Relaxed point defects in Bi3NbO7 (C2221)

Each is one defect in a periodic cell, named by the atoms that it adds and removes. Nearby atoms may have rearranged, and its site needn't be the most stable one. Unless it was free, the lattice is the bulk crystal's, which may come from another functional.

Ru in place of one Nb atom (Bi18Nb5O42Ru, charge -1, atomic moments summing to 1.9 μB), loosely relaxed in r2SCAN:
66
Lattice="3.9405 -5.4571 -7.6116 3.9405 5.4571 -7.6116 7.8811 0 7.6116" pbc="T T T"
Bi 7.466 0.025 -11.492
O 7.893 1.385 -9.616
Bi 6.044 2.755 -9.551
O 11.782 -0.619 -9.549
Bi 5.825 -2.631 -9.426
O 7.897 -1.589 -9.306
O 5.399 1.339 -7.973
O 10.174 1.256 -7.929
Bi 8.196 -0.054 -7.661
Nb 3.971 -0.002 -7.606
Nb 11.825 0.004 -7.647
O 10.159 -1.281 -7.354
O 5.335 -1.433 -7.285
O 6.355 4.176 -7.338
Bi 5.804 2.627 -5.777
O 3.883 3.906 -5.834
Bi 6.01 -2.808 -5.681
Bi 9.687 -2.812 -5.746
O 7.824 -1.459 -5.727
O 3.96 0.577 -5.707
O 11.774 0.635 -5.744
O 7.858 1.51 -5.569
Bi 9.974 2.656 -5.649
O 3.929 -3.984 -5.524
O 2.636 -1.411 -4.182
O 10.431 -1.363 -4.198
O 13.368 -1.277 -4.173
O 6.531 4.074 -4.218
O 5.547 -1.277 -4.1
O 9.486 4.213 -4.124
Nb 7.832 -5.452 -3.858
Bi 7.507 0.027 -3.87
Nb 3.893 -0.009 -3.767
Nb 11.76 -0.015 -3.841
O 9.496 -4.176 -3.526
O 6.677 -3.961 -3.46
O 13.442 1.249 -3.542
O 5.579 1.264 -3.537
O 10.583 1.503 -3.457
O 2.696 1.46 -3.426
O 11.79 -3.927 -1.891
Bi 5.783 -2.648 -1.872
Bi 9.939 -2.576 -1.883
O 3.965 -0.598 -1.868
O 11.809 -0.589 -1.932
O 7.914 1.487 -1.914
Bi 6.035 2.803 -1.94
O 7.771 -1.512 -1.754
Bi 9.772 2.775 -1.811
O 11.892 3.955 -1.741
O 9.149 -4.041 -0.404
O 2.392 1.247 -0.325
O 5.554 1.254 -0.341
O 10.396 1.371 -0.274
Bi 0.434 -0.052 -0.043
Ru 3.982 0.001 -0.013
Bi 7.554 -0.034 -0.023
O 10.399 -1.414 0.242
O 5.541 -1.258 0.309
O 9.06 3.971 0.379
Bi 9.743 -2.776 1.831
O 3.96 0.605 1.835
O 7.874 -1.497 1.911
Bi 9.924 2.581 1.901
O 7.759 1.496 2.049
Bi 7.476 0.079 3.818

Ru in place of one Nb atom (Bi18Nb5O42Ru, charge +1, atomic moments summing to 1.9 μB), loosely relaxed in r2SCAN:
66
Lattice="3.9405 -5.4571 -7.6116 3.9405 5.4571 -7.6116 7.8811 0 7.6116" pbc="T T T"
Bi 7.52 -0.025 -11.365
Nb 11.728 0.033 -11.425
O 7.862 -1.428 -9.595
O 7.918 1.615 -9.565
Bi 5.988 2.856 -9.593
O 11.806 -0.63 -9.508
Bi 5.813 -2.622 -9.43
O 5.194 1.463 -7.992
O 6.323 -4.215 -7.87
O 10.197 1.317 -7.883
Nb 3.999 -0.007 -7.615
Nb 11.875 0.011 -7.627
Bi 8.278 -0.013 -7.542
O 10.19 -1.259 -7.314
O 6.369 4.18 -7.323
O 5.268 -1.401 -7.2
O 13.127 -1.394 -7.204
O 3.972 -3.981 -5.895
Bi 9.733 -2.876 -5.805
Bi 5.838 2.633 -5.763
O 7.888 -1.491 -5.747
O 3.944 0.622 -5.677
O 11.813 0.638 -5.709
O 7.896 1.411 -5.69
O 3.959 3.959 -5.717
Bi 6.025 -2.841 -5.644
Bi 9.96 2.668 -5.642
O 2.695 -1.46 -4.17
O 10.592 -1.47 -4.213
O 6.6 3.994 -4.168
O 13.461 -1.266 -4.059
O 9.496 4.196 -4.069
O 5.561 -1.303 -4.032
Nb 3.892 0.007 -3.807
Bi 7.506 -0.034 -3.821
Nb 11.768 -0.004 -3.819
O 9.451 -4.175 -3.511
O 5.585 1.253 -3.548
O 13.451 1.251 -3.492
O 6.511 -4.054 -3.407
O 10.511 1.418 -3.43
O 2.663 1.395 -3.343
O 11.802 3.99 -2.093
Bi 9.936 -2.643 -1.971
O 7.74 -1.683 -2.012
Bi 6.01 2.77 -1.96
O 11.811 -0.611 -1.89
O 7.872 1.497 -1.889
O 11.773 -3.884 -1.803
Bi 5.756 -2.572 -1.795
O 3.99 -0.635 -1.84
Bi 9.725 2.805 -1.846
O 9.169 -4.016 -0.38
O 5.214 1.383 -0.321
O 10.194 1.281 -0.236
Bi 0.407 0.037 0.044
Ru 3.947 -0.028 -0.01
Bi 8.243 0.048 0.073
O 5.276 -1.378 0.293
O 10.232 -1.266 0.325
O 7.881 1.48 1.693
Bi 9.769 -2.82 1.833
O 3.924 0.571 1.878
O 7.888 -1.484 1.98
Bi 9.976 2.668 1.95
Bi 7.479 -0.057 3.837

Ru in place of one Nb atom (Bi18Nb5O42Ru, charge +3), loosely relaxed in r2SCAN:
66
Lattice="3.9405 -5.4571 -7.6116 3.9405 5.4571 -7.6116 7.8811 0 7.6116" pbc="T T T"
Bi 7.496 -0.007 -11.397
Nb 11.753 0.021 -11.379
O 7.859 -1.478 -9.621
O 7.908 1.534 -9.61
Bi 6.012 2.799 -9.589
Bi 5.834 -2.643 -9.463
O 11.781 -0.644 -9.533
O 5.241 1.425 -7.983
O 10.146 1.276 -7.888
Nb 3.988 -0.017 -7.623
Bi 8.238 -0.003 -7.58
Nb 11.825 0.003 -7.597
O 10.149 -1.299 -7.354
O 6.491 4.182 -7.324
O 5.235 -1.421 -7.2
O 3.961 -4.045 -5.909
O 3.914 3.924 -5.943
Bi 9.706 -2.895 -5.818
Bi 5.836 2.587 -5.758
O 7.885 -1.551 -5.7
O 3.931 0.612 -5.684
O 11.804 0.649 -5.72
O 7.854 1.431 -5.724
Bi 6.016 -2.83 -5.631
Bi 9.976 2.631 -5.586
O 10.547 -1.465 -4.281
O 2.72 -1.495 -4.174
O 6.572 4.057 -4.218
O 13.441 -1.283 -4.057
O 9.499 4.208 -4.074
O 5.573 -1.318 -4.012
Nb 3.89 -0.008 -3.825
Bi 7.523 -0.034 -3.794
Nb 11.754 -0.04 -3.827
O 9.485 -4.156 -3.585
O 5.577 1.267 -3.576
O 13.436 1.258 -3.507
O 10.509 1.433 -3.468
O 6.592 -3.988 -3.399
O 2.631 1.348 -3.341
Bi 6.012 2.806 -1.986
Bi 9.923 -2.662 -1.942
O 7.796 -1.578 -1.92
O 11.786 -0.599 -1.908
O 7.867 1.472 -1.88
Bi 5.777 -2.583 -1.801
O 4.008 -0.619 -1.821
Bi 9.742 2.792 -1.822
O 11.817 4.005 -1.849
O 11.798 -3.967 -1.676
O 9.093 -4.031 -0.423
O 2.493 1.231 -0.279
O 5.251 1.356 -0.32
O 10.184 1.282 -0.225
Bi 0.501 0.001 -0.005
Ru 3.988 -0.015 0.003
Bi 8.211 0.011 0.016
O 5.312 -1.31 0.321
O 10.191 -1.279 0.264
O 9.09 4.006 0.398
Bi 9.761 -2.832 1.82
O 3.965 0.603 1.832
O 7.79 1.463 1.838
Bi 9.936 2.647 1.91
O 7.895 -1.521 2.016
Bi 7.487 -0.031 3.792

Ru in place of one Nb atom (Bi18Nb5O42Ru, charge -2, atomic moments summing to 1 μB), loosely relaxed in r2SCAN:
66
Lattice="3.9405 -5.4571 -7.6116 3.9405 5.4571 -7.6116 7.8811 0 7.6116" pbc="T T T"
Bi 7.472 -0.026 -11.45
O 7.867 1.468 -9.56
O 7.855 -1.514 -9.503
O 11.775 -0.652 -9.498
Bi 6.036 2.799 -9.548
Bi 5.817 -2.63 -9.426
O 5.363 1.355 -7.993
O 6.316 -4.21 -7.897
O 10.155 1.277 -7.889
Nb 3.97 0.01 -7.591
Bi 8.191 0.007 -7.602
Nb 11.827 -0.01 -7.638
O 6.288 4.14 -7.371
O 5.371 -1.417 -7.279
O 10.165 -1.258 -7.302
O 13.067 -1.425 -7.197
Bi 9.695 -2.839 -5.763
O 7.891 1.498 -5.754
Bi 5.826 2.644 -5.778
O 3.948 -4.003 -5.692
Bi 6.016 -2.808 -5.694
O 7.829 -1.446 -5.717
O 3.954 0.57 -5.706
O 11.772 0.642 -5.714
Bi 9.986 2.68 -5.662
O 3.908 3.911 -5.739
O 2.671 -1.471 -4.181
O 10.507 -1.408 -4.185
O 6.61 3.967 -4.159
O 5.554 -1.279 -4.095
O 13.412 -1.3 -4.125
O 9.529 4.196 -4.056
Nb 7.846 -5.435 -3.858
Bi 7.49 -0.006 -3.834
Nb 11.77 -0.003 -3.822
Nb 3.881 -0.025 -3.734
O 9.496 -4.194 -3.479
O 13.452 1.224 -3.532
O 5.57 1.266 -3.53
O 6.623 -4.02 -3.405
O 2.624 1.42 -3.447
O 10.56 1.464 -3.415
Bi 6.031 2.807 -1.962
Bi 5.778 -2.636 -1.853
Bi 9.933 -2.552 -1.887
O 7.78 -1.45 -1.936
O 3.966 -0.568 -1.887
O 11.827 -0.62 -1.917
O 7.898 1.519 -1.931
O 11.828 4.024 -1.915
O 11.769 -3.924 -1.841
Bi 9.758 2.791 -1.814
O 9.081 -3.985 -0.393
O 5.605 1.303 -0.275
O 10.393 1.363 -0.274
Bi 0.432 -0.017 0.007
Ru 3.974 -0.007 0.006
Bi 7.538 0.036 0.01
O 10.412 -1.431 0.24
O 5.568 -1.245 0.331
Bi 9.751 -2.794 1.815
O 7.896 -1.479 1.928
O 3.925 0.545 1.909
O 7.776 1.529 1.885
Bi 9.936 2.566 1.922
Bi 7.489 0.033 3.896

Ru in place of one Nb atom (Bi18Nb5O42Ru, atomic moments summing to 2.8 μB), loosely relaxed in r2SCAN:
66
Lattice="3.9405 -5.4571 -7.6116 3.9405 5.4571 -7.6116 7.8811 0 7.6116" pbc="T T T"
Nb 11.749 0.016 -11.408
Bi 7.491 -0.037 -11.341
O 7.838 -1.501 -9.744
Bi 6.011 2.824 -9.57
Bi 5.792 -2.651 -9.458
O 11.815 -0.639 -9.492
O 7.85 1.489 -9.479
O 5.146 1.5 -7.977
O 6.32 -4.198 -7.86
O 10.184 1.272 -7.873
Nb 3.994 -0.009 -7.59
Bi 8.274 0.04 -7.558
Nb 11.872 -0.007 -7.603
O 10.237 -1.277 -7.28
O 6.386 4.173 -7.282
O 5.323 -1.361 -7.199
O 13.203 -1.348 -7.207
O 3.961 -3.921 -6.014
O 7.918 1.5 -5.911
Bi 9.75 -2.878 -5.799
Bi 5.836 2.628 -5.755
Bi 6.043 -2.806 -5.655
O 7.891 -1.501 -5.665
O 3.927 0.614 -5.667
O 11.811 0.627 -5.686
Bi 9.962 2.705 -5.672
O 3.976 3.952 -5.683
O 2.732 -1.5 -4.165
O 10.593 -1.488 -4.188
O 6.643 3.956 -4.153
O 9.505 4.186 -4.055
O 5.565 -1.278 -4.048
O 13.446 -1.281 -4.049
Bi 7.512 -0.075 -3.784
Nb 3.881 0.003 -3.768
Nb 11.747 0.002 -3.798
O 9.454 -4.202 -3.476
O 5.533 1.263 -3.499
O 13.406 1.254 -3.465
O 6.528 -4.075 -3.395
O 2.577 1.378 -3.396
O 10.444 1.373 -3.413
O 11.792 3.924 -2.169
O 7.846 -1.545 -2.132
Bi 9.942 -2.637 -1.967
Bi 6 2.776 -1.955
O 11.824 -0.629 -1.873
O 7.85 1.496 -1.858
O 11.798 -3.976 -1.819
Bi 5.77 -2.609 -1.821
O 3.945 -0.596 -1.838
Bi 9.725 2.8 -1.846
O 9.079 -3.954 -0.371
O 10.189 1.262 -0.253
O 5.191 1.428 -0.317
Bi 0.417 0.047 0.046
Ru 3.953 -0.005 0.025
Bi 8.241 0.059 0.044
O 10.246 -1.276 0.325
O 5.331 -1.306 0.356
O 7.886 1.55 1.627
Bi 9.759 -2.828 1.83
O 3.921 0.587 1.902
O 7.912 -1.474 1.964
Bi 9.992 2.669 1.955
Bi 7.5 -0.06 3.86

Ru in place of one Nb atom (Bi18Nb5O42Ru, charge +2, atomic moments summing to 1 μB), loosely relaxed in r2SCAN:
66
Lattice="3.9405 -5.4571 -7.6116 3.9405 5.4571 -7.6116 7.8811 0 7.6116" pbc="T T T"
Bi 7.51 -0.039 -11.367
Nb 11.743 0.044 -11.398
O 7.883 -1.461 -9.662
Bi 5.989 2.851 -9.59
O 11.806 -0.632 -9.512
O 7.917 1.588 -9.543
Bi 5.824 -2.628 -9.424
O 5.162 1.485 -7.981
O 6.324 -4.222 -7.861
O 10.182 1.304 -7.875
Nb 3.993 -0.013 -7.626
Nb 11.879 0.011 -7.614
Bi 8.282 0.003 -7.528
O 10.194 -1.287 -7.319
O 6.431 4.172 -7.307
O 5.293 -1.374 -7.193
O 13.152 -1.372 -7.202
O 3.975 -3.965 -5.956
Bi 9.72 -2.894 -5.818
Bi 5.838 2.632 -5.773
O 7.916 -1.523 -5.71
O 3.928 0.613 -5.671
O 11.807 0.638 -5.706
O 7.919 1.422 -5.73
O 3.946 3.916 -5.68
Bi 6.024 -2.823 -5.635
Bi 9.957 2.654 -5.637
O 10.601 -1.502 -4.251
O 2.718 -1.487 -4.152
O 6.601 4.025 -4.183
O 13.462 -1.268 -4.051
O 9.503 4.201 -4.071
O 5.562 -1.308 -4.002
Nb 3.889 0.014 -3.818
Bi 7.504 -0.031 -3.767
Nb 11.762 -0.016 -3.825
O 9.453 -4.145 -3.558
O 5.572 1.245 -3.512
O 13.419 1.253 -3.467
O 6.536 -4.031 -3.393
O 10.471 1.379 -3.438
O 2.634 1.367 -3.332
O 11.826 3.94 -2.175
Bi 9.942 -2.647 -1.973
O 7.719 -1.595 -1.973
Bi 6.01 2.817 -1.973
O 11.802 -0.632 -1.892
O 7.87 1.492 -1.904
Bi 9.746 2.788 -1.852
Bi 5.744 -2.568 -1.791
O 3.994 -0.641 -1.812
O 11.777 -3.885 -1.724
O 9.142 -4.01 -0.395
O 5.192 1.404 -0.3
O 10.183 1.273 -0.238
Ru 3.965 -0.024 0.003
Bi 8.23 0.04 0.037
Bi 0.403 0.084 0.02
O 5.316 -1.345 0.296
O 10.23 -1.274 0.317
O 7.774 1.525 1.659
Bi 9.771 -2.811 1.838
O 3.952 0.586 1.864
O 7.905 -1.474 1.991
Bi 9.969 2.681 1.95
Bi 7.496 -0.092 3.795

Co in place of one Bi atom (Bi17CoNb6O42, atomic moments summing to 3.8 μB), loosely relaxed in r2SCAN:
66
Lattice="3.9405 -5.4571 -7.6116 3.9405 5.4571 -7.6116 7.8811 0 7.6116" pbc="T T T"
Bi 7.563 -0.047 -11.433
O 7.901 -1.443 -9.642
Bi 6.099 2.869 -9.58
O 11.838 -0.634 -9.498
O 8.153 1.792 -9.452
Bi 5.814 -2.599 -9.448
O 5.26 1.43 -8.012
O 10.238 1.317 -7.862
O 6.207 -4.167 -7.848
Nb 4.013 0.009 -7.62
Nb 11.907 -0.009 -7.633
Bi 8.31 0.091 -7.565
O 10.227 -1.235 -7.298
O 6.267 4.188 -7.311
O 5.264 -1.402 -7.205
O 3.929 -3.98 -5.854
Bi 9.739 -2.794 -5.79
O 7.901 1.467 -5.793
Bi 5.861 2.616 -5.776
Bi 5.999 -2.822 -5.657
O 7.885 -1.503 -5.732
O 11.857 0.62 -5.692
O 3.889 0.684 -5.717
Bi 9.947 2.632 -5.684
O 3.981 3.991 -5.627
O 10.65 -1.492 -4.196
O 2.607 -1.432 -4.188
O 5.435 -1.208 -4.213
O 6.672 3.956 -4.196
O 13.51 -1.255 -4.065
O 9.532 4.18 -4.061
Nb 7.828 -5.439 -3.834
Nb 3.829 0.009 -3.819
Nb 11.824 0.012 -3.809
Bi 7.318 -0.162 -3.664
O 9.474 -4.183 -3.506
O 13.498 1.248 -3.461
O 5.521 1.261 -3.477
O 2.551 1.457 -3.468
O 6.531 -4.131 -3.356
O 10.57 1.403 -3.391
O 11.875 3.979 -2.075
Bi 9.94 -2.649 -1.984
O 7.18 -1.709 -1.987
Bi 6.026 2.83 -1.967
O 11.838 -0.661 -1.888
O 3.813 -0.51 -1.906
O 7.882 1.459 -1.885
Bi 9.747 2.784 -1.863
O 11.725 -3.808 -1.815
Co 5.952 -3.046 -1.847
O 9.169 -3.99 -0.376
O 5.188 1.476 -0.374
O 10.211 1.25 -0.287
Bi 0.38 0.036 0.027
Nb 4.001 -0.012 -0.016
Bi 8.264 0.013 0.061
O 10.241 -1.287 0.314
O 9.241 4.075 0.389
O 5.206 -1.365 0.483
O 7.92 1.436 1.675
Bi 9.755 -2.836 1.822
O 7.884 -1.468 1.942
O 3.898 0.67 1.919
Bi 9.997 2.637 1.974
Bi 7.506 -0.097 3.791

Co in place of one Bi atom (Bi17CoNb6O42, charge +2, atomic moments summing to 3.7 μB), loosely relaxed in r2SCAN:
66
Lattice="3.9405 -5.4571 -7.6116 3.9405 5.4571 -7.6116 7.8811 0 7.6116" pbc="T T T"
Bi 7.414 0.06 -11.338
O 7.887 -1.246 -9.69
O 7.775 1.607 -9.551
O 11.816 -0.669 -9.526
Bi 6.039 2.909 -9.456
Bi 5.866 -2.805 -9.409
O 5.215 1.409 -7.989
O 10.115 1.235 -7.904
Bi 8.191 0.038 -7.658
Nb 3.991 -0.035 -7.61
Nb 11.798 0.006 -7.619
O 10.076 -1.242 -7.379
O 6.691 3.755 -7.4
O 5.233 -1.436 -7.188
O 3.944 -4.147 -6.296
O 4.072 4.207 -6.098
Bi 9.748 -2.772 -5.809
Bi 5.841 2.566 -5.809
O 7.864 -1.678 -5.722
O 3.938 0.565 -5.702
O 11.825 0.594 -5.711
O 7.742 1.435 -5.735
Bi 6.045 -2.864 -5.636
Bi 9.951 2.705 -5.631
O 2.764 -1.558 -4.26
O 10.443 -1.386 -4.223
O 6.589 4.004 -4.23
O 5.638 -1.314 -4.072
O 9.475 4.198 -4.119
O 13.478 -1.339 -3.993
Nb 3.92 -0.091 -3.833
Bi 7.528 0.034 -3.775
Nb 11.755 0.03 -3.772
Nb 7.845 5.412 -3.827
O 9.544 -4.199 -3.572
O 5.613 1.19 -3.497
O 13.402 1.229 -3.493
O 6.667 -3.994 -3.418
O 2.689 1.339 -3.393
O 10.572 1.469 -3.381
O 11.851 -3.639 -2.289
Bi 9.929 -2.573 -2.031
Bi 5.983 2.866 -2.036
Bi 5.846 -2.601 -1.863
O 3.941 -0.757 -1.92
O 11.763 -0.669 -1.894
O 7.932 1.672 -1.937
O 7.815 -1.32 -1.832
Bi 9.708 2.82 -1.705
O 11.955 4.606 -1.105
O 4.938 1.535 -0.525
O 9.047 -4.008 -0.426
O 2.115 0.932 -0.222
O 10.167 1.262 -0.217
Nb 4.021 -0.068 -0.003
Bi 8.227 -0.1 0.063
O 10.152 -1.295 0.26
Co 0.55 -0.022 0.333
O 5.534 -1.219 0.38
O 8.91 3.852 0.426
Bi 9.722 -2.897 1.766
O 7.937 -1.658 1.816
O 3.903 0.602 1.875
Bi 9.938 2.623 1.979
O 8.101 1.396 2.201
Bi 7.552 0.17 3.932

Co in place of one Bi atom (Bi17CoNb6O42, charge -2, atomic moments summing to 2 μB), loosely relaxed in r2SCAN:
66
Lattice="3.9405 -5.4571 -7.6116 3.9405 5.4571 -7.6116 7.8811 0 7.6116" pbc="T T T"
Nb 11.73 0.037 -11.42
Bi 7.516 0.003 -11.294
O 7.872 -1.503 -9.752
Bi 6.091 2.843 -9.557
O 11.86 -0.661 -9.502
Bi 5.771 -2.644 -9.441
O 7.807 1.39 -9.417
O 5.11 1.537 -7.951
O 6.217 -4.188 -7.86
O 10.222 1.263 -7.886
Bi 8.285 0.208 -7.671
Nb 4.011 -0.015 -7.583
Nb 11.874 -0.012 -7.636
O 10.334 -1.33 -7.276
O 5.378 -1.318 -7.179
O 6.316 4.193 -7.25
O 7.901 1.703 -6.111
O 3.952 -3.913 -5.972
Bi 9.78 -2.822 -5.765
Bi 5.806 2.645 -5.768
O 3.851 0.632 -5.673
O 11.824 0.576 -5.669
Bi 9.972 2.691 -5.726
O 3.979 3.988 -5.652
Bi 6.037 -2.789 -5.577
O 7.926 -1.55 -5.425
O 10.68 -1.552 -4.159
O 6.687 3.92 -4.171
O 2.72 -1.525 -4.137
O 5.503 -1.18 -4.147
O 9.54 4.163 -4.092
O 13.481 -1.255 -4.032
Nb 3.845 0.023 -3.763
Nb 11.777 0.011 -3.796
Bi 7.397 -0.123 -3.721
O 9.433 -4.208 -3.466
O 6.45 -4.148 -3.42
O 5.42 1.289 -3.389
O 10.421 1.316 -3.386
O 13.393 1.267 -3.43
O 2.47 1.374 -3.421
O 11.86 3.92 -2.185
O 7.627 -1.453 -2.076
Bi 9.905 -2.66 -1.958
O 3.836 -0.572 -1.865
O 11.844 -0.648 -1.851
Bi 5.989 2.864 -1.943
O 11.734 -3.866 -1.763
Co 6.452 -2.96 -1.809
Bi 9.737 2.795 -1.844
O 7.842 1.536 -1.732
O 5.079 1.562 -0.364
O 9.169 -3.965 -0.289
O 10.187 1.242 -0.279
Nb 4.02 -0.012 0.002
Bi 8.247 0.067 0
Bi 0.382 0.067 0.05
O 10.293 -1.312 0.34
O 5.413 -1.229 0.444
O 9.33 4.116 0.373
O 7.909 1.52 1.625
Bi 9.78 -2.842 1.839
O 3.895 0.636 1.92
O 7.937 -1.469 2.027
Bi 9.987 2.695 1.963
Bi 7.512 -0.118 3.794

Co in place of one Bi atom (Bi17CoNb6O42, charge -1, atomic moments summing to 2.9 μB), loosely relaxed in r2SCAN:
66
Lattice="3.9405 -5.4571 -7.6116 3.9405 5.4571 -7.6116 7.8811 0 7.6116" pbc="T T T"
Bi 7.539 -0.064 -11.446
O 7.868 -1.452 -9.743
Bi 6.113 2.859 -9.588
O 11.824 -0.616 -9.501
Bi 5.785 -2.625 -9.437
O 8.052 1.709 -9.372
O 5.257 1.431 -7.982
O 6.209 -4.195 -7.866
O 10.226 1.303 -7.856
Bi 8.273 0.264 -7.698
Nb 4.03 -0.014 -7.611
Nb 11.869 -0.03 -7.621
O 10.258 -1.276 -7.305
O 6.301 4.168 -7.287
O 5.311 -1.392 -7.195
O 7.91 1.677 -6.041
O 3.901 -3.965 -5.941
Bi 9.741 -2.786 -5.774
Bi 5.858 2.614 -5.773
O 3.894 0.631 -5.696
O 11.849 0.611 -5.685
Bi 9.974 2.665 -5.713
Bi 6.008 -2.848 -5.619
O 3.971 4.003 -5.633
O 7.891 -1.597 -5.482
O 2.667 -1.489 -4.171
O 10.648 -1.491 -4.194
O 6.683 3.936 -4.192
O 5.458 -1.269 -4.115
O 13.488 -1.265 -4.077
O 9.531 4.189 -4.077
Nb 7.813 -5.437 -3.834
Nb 3.84 0.017 -3.798
Nb 11.802 0.016 -3.801
Bi 7.356 -0.232 -3.654
O 9.441 -4.177 -3.486
O 13.46 1.248 -3.461
O 6.491 -4.135 -3.439
O 5.454 1.252 -3.43
O 2.505 1.402 -3.447
O 10.514 1.374 -3.382
O 7.43 -1.645 -2.051
O 11.854 3.997 -2.122
Bi 9.902 -2.65 -1.955
Bi 6.006 2.829 -1.959
Co 5.99 -2.987 -1.907
O 11.853 -0.655 -1.88
O 3.812 -0.567 -1.889
O 11.719 -3.831 -1.779
O 7.86 1.529 -1.788
Bi 9.726 2.784 -1.842
O 9.122 -3.981 -0.368
O 5.119 1.509 -0.386
O 10.236 1.254 -0.281
Bi 0.373 0.049 0.014
Nb 4.017 -0.036 -0.017
Bi 8.261 0.025 0.067
O 10.266 -1.297 0.321
O 5.341 -1.306 0.427
O 9.26 4.083 0.388
O 7.955 1.473 1.653
Bi 9.764 -2.845 1.829
O 3.905 0.637 1.905
O 7.914 -1.44 1.966
Bi 9.993 2.637 1.956
Bi 7.501 -0.081 3.813

Co in place of one Bi atom (Bi17CoNb6O42, charge +1, atomic moments summing to 2.8 μB), loosely relaxed in r2SCAN:
66
Lattice="3.9405 -5.4571 -7.6116 3.9405 5.4571 -7.6116 7.8811 0 7.6116" pbc="T T T"
Bi 7.549 -0.009 -11.424
Bi 6.066 2.896 -9.586
O 7.847 -1.378 -9.455
O 11.783 -0.499 -9.517
O 8.303 1.637 -9.547
Bi 5.782 -2.583 -9.438
O 5.229 1.457 -8.032
O 6.188 -4.144 -7.85
O 10.2 1.372 -7.808
Nb 3.997 0.027 -7.613
Bi 8.282 -0.027 -7.592
Nb 11.917 -0.004 -7.598
O 10.202 -1.206 -7.322
O 6.23 4.235 -7.342
O 5.222 -1.397 -7.222
O 3.921 -4.038 -5.78
Bi 9.734 -2.824 -5.794
O 7.889 -1.52 -5.76
Bi 5.808 2.64 -5.796
O 3.893 0.743 -5.729
O 11.85 0.669 -5.698
Bi 9.944 2.635 -5.665
Bi 5.978 -2.828 -5.642
O 3.964 3.937 -5.621
O 7.85 1.324 -5.521
O 5.489 -1.125 -4.268
O 2.629 -1.403 -4.187
O 10.627 -1.449 -4.231
O 6.674 4.005 -4.246
O 13.492 -1.233 -4.069
O 9.523 4.224 -4.057
Nb 7.845 -5.446 -3.86
Bi 7.402 -0.036 -3.862
Nb 3.867 0.021 -3.817
Nb 11.808 0.001 -3.799
O 9.489 -4.14 -3.552
O 6.489 -4.067 -3.476
O 5.561 1.32 -3.541
O 13.517 1.277 -3.475
O 2.608 1.507 -3.476
O 10.57 1.432 -3.403
O 12.007 3.952 -2.075
Bi 9.894 -2.673 -1.97
Bi 6.031 2.818 -1.976
Co 6.033 -3.282 -1.859
O 11.819 -0.623 -1.896
O 3.857 -0.47 -1.917
O 7.896 1.559 -1.916
O 11.718 -3.845 -1.839
O 7.324 -2.168 -1.831
Bi 9.761 2.77 -1.845
O 5.231 1.464 -0.384
O 9.234 -4.024 -0.345
O 10.172 1.254 -0.291
Nb 3.976 0.009 -0.012
Bi 0.365 0.052 0.004
Bi 8.264 -0.016 0.068
O 10.208 -1.248 0.344
O 9.189 4.055 0.383
O 5.1 -1.376 0.546
O 7.904 1.329 1.722
Bi 9.753 -2.84 1.837
O 7.847 -1.508 1.921
O 3.91 0.753 1.907
Bi 10.006 2.621 2.022
Bi 7.519 -0.063 3.77

Co in place of one Bi atom (Bi17CoNb6O42, charge -4), loosely relaxed in r2SCAN:
66
Lattice="3.9405 -5.4571 -7.6116 3.9405 5.4571 -7.6116 7.8811 0 7.6116" pbc="T T T"
Bi 7.579 0.01 -11.505
Nb 11.665 0.072 -11.227
O 7.783 -1.542 -9.576
Bi 6.183 2.885 -9.59
Bi 5.766 -2.603 -9.496
Co 10.013 1.106 -9.498
O 8.033 1.556 -9.389
O 5.106 1.513 -8.042
O 6.195 -4.181 -7.896
Bi 8.264 0.066 -7.8
Nb 11.772 0.086 -7.812
O 10.206 1.362 -7.668
Nb 3.991 0.009 -7.622
O 5.29 -1.364 -7.269
O 10.271 -1.33 -7.326
O 6.309 4.141 -7.327
O 7.895 1.613 -5.897
O 3.901 -3.974 -5.774
Bi 9.778 -2.829 -5.762
O 3.913 0.583 -5.707
O 11.855 0.554 -5.745
Bi 5.844 2.637 -5.733
Bi 9.887 2.639 -5.65
Bi 5.978 -2.833 -5.585
O 4.004 3.998 -5.526
O 7.92 -1.575 -5.409
O 2.758 -1.521 -4.187
O 10.628 -1.517 -4.198
O 13.455 -1.276 -4.087
O 5.561 -1.188 -4.112
O 6.689 3.897 -4.145
O 9.524 4.25 -4.052
Nb 11.775 0.044 -3.882
Bi 7.468 -0.11 -3.815
O 6.07 -4.3 -3.712
Nb 3.883 0.026 -3.746
O 9.252 -4.082 -3.48
O 5.444 1.327 -3.463
O 10.404 1.315 -3.491
O 13.406 1.303 -3.528
O 2.519 1.393 -3.457
O 12.086 4.148 -2.086
Bi 9.937 -2.563 -1.96
O 8.048 -1.214 -2.023
Bi 5.989 2.891 -1.95
O 11.81 -0.614 -1.915
O 3.806 -0.527 -1.875
O 8.125 4.498 -1.903
Bi 9.742 2.87 -1.756
O 11.737 -3.93 -1.749
O 7.895 1.664 -1.678
O 9.172 -3.994 -0.386
O 5.175 1.459 -0.385
O 10.127 1.177 -0.246
Bi 8.214 0.043 -0.09
Bi 0.383 0.057 -0.134
Nb 4.004 -0.003 0.101
O 10.218 -1.34 0.253
O 9.314 4.055 0.286
O 5.308 -1.282 0.515
Bi 9.733 -2.848 1.842
O 7.913 1.564 1.828
O 3.826 0.658 1.935
Bi 9.933 2.699 1.913
O 7.959 -1.461 2.108
Bi 7.481 -0.054 3.736
